Relaxed point defects in Cs4BeAsTi3Al3O16 (P1)

Each is one defect in a periodic cell, named by the atoms that it adds and removes. Nearby atoms may have rearranged, and its site needn't be the most stable one. Unless it was free, the lattice is the bulk crystal's, which may come from another functional.

One O vacancy (Al9As3Be3Cs12O47Ti9), relaxed in r2SCAN:
83
Lattice="9.1252 -5.6063 -0.0201 -9.0418 -0.026 9.6097 -18.2113 -5.636 0.0106" pbc="T T T"
O -15.845 -5.748 0.172
O -6.784 -5.721 0.194
O 2.277 -5.768 0.383
O 6.975 -5.834 0.439
O -11.236 -5.849 0.461
O -2.183 -5.83 0.484
Al -10.794 -9.814 0.819
Ti -7.273 -9.785 0.858
O -9.053 -9.709 0.929
Al -10.834 -4.18 0.857
Al -1.727 -4.171 0.851
Ti -7.311 -4.121 0.905
Ti 1.79 -4.13 0.977
O -9.108 -4.083 1.086
O -0.002 -4.058 1.08
Cs -13.672 -7.186 1.876
Cs -4.638 -1.395 2.021
Cs -4.678 -6.881 2.118
O -11.468 -9.296 2.339
O -11.636 -3.693 2.33
O -2.481 -3.63 2.32
O -6.654 -9.601 2.543
O -6.603 -3.884 2.509
O 2.473 -3.811 2.591
Cs -9.058 -6.962 2.843
Cs -18.247 -7.112 2.88
Cs 0.024 -7.046 2.899
Be -15.15 -4.617 3.798
Ti -11.903 -9.708 4.049
Ti -12.01 -4.112 4.046
Ti -2.873 -4.065 4.036
Be -15.23 -9.748 4.081
Be -6.185 -4.093 4.063
O -13.65 -9.761 4.22
O -4.605 -4.057 4.235
O -13.77 -4.249 4.289
O -15.918 -5.822 4.519
O -11.218 -5.682 4.526
O -2.184 -5.69 4.505
O -20.286 -5.688 4.573
O 2.299 -5.565 4.644
O -6.86 -5.436 4.721
O -6.862 -2.709 4.964
O -15.894 -8.524 5.154
O -11.17 -8.446 5.171
O -11.36 -2.835 5.158
O -2.108 -2.822 5.163
O -13.594 -7.026 5.343
O -4.507 -1.303 5.332
O -4.627 -6.874 5.43
As -15.254 -7.024 5.518
As -6.178 -1.275 5.486
Al -20.977 -6.912 5.603
Al -11.85 -6.904 5.597
As -6.372 -6.887 5.55
Al -2.894 -6.877 5.578
Cs 0.048 -4.307 6.664
Cs -9.013 -4.227 6.667
Cs -18.149 -4.245 6.777
O -15.596 -6.591 7.118
O -6.46 -1.051 7.145
O -2.451 -6.493 7.227
O -6.509 -6.375 7.246
O -20.686 -6.492 7.267
O -11.593 -6.474 7.258
Cs -4.536 -4.132 7.494
Cs -13.589 -9.788 7.581
Cs -13.611 -4.071 7.585
O -18.052 -7.01 8.432
O -8.952 -1.371 8.445
O -8.983 -6.941 8.48
Al -16.327 -6.997 8.708
Al -7.245 -6.919 8.744
Ti -10.738 -1.415 8.747
Al -7.23 -1.409 8.707
Ti -19.832 -7.04 8.758
Ti -10.754 -7.003 8.773
O -20.382 -8.709 9.195
O -11.234 -8.713 9.162
O -11.251 -3.1 9.168
O -15.718 -8.502 9.336
O -15.818 -2.883 9.298
O -6.658 -2.912 9.364
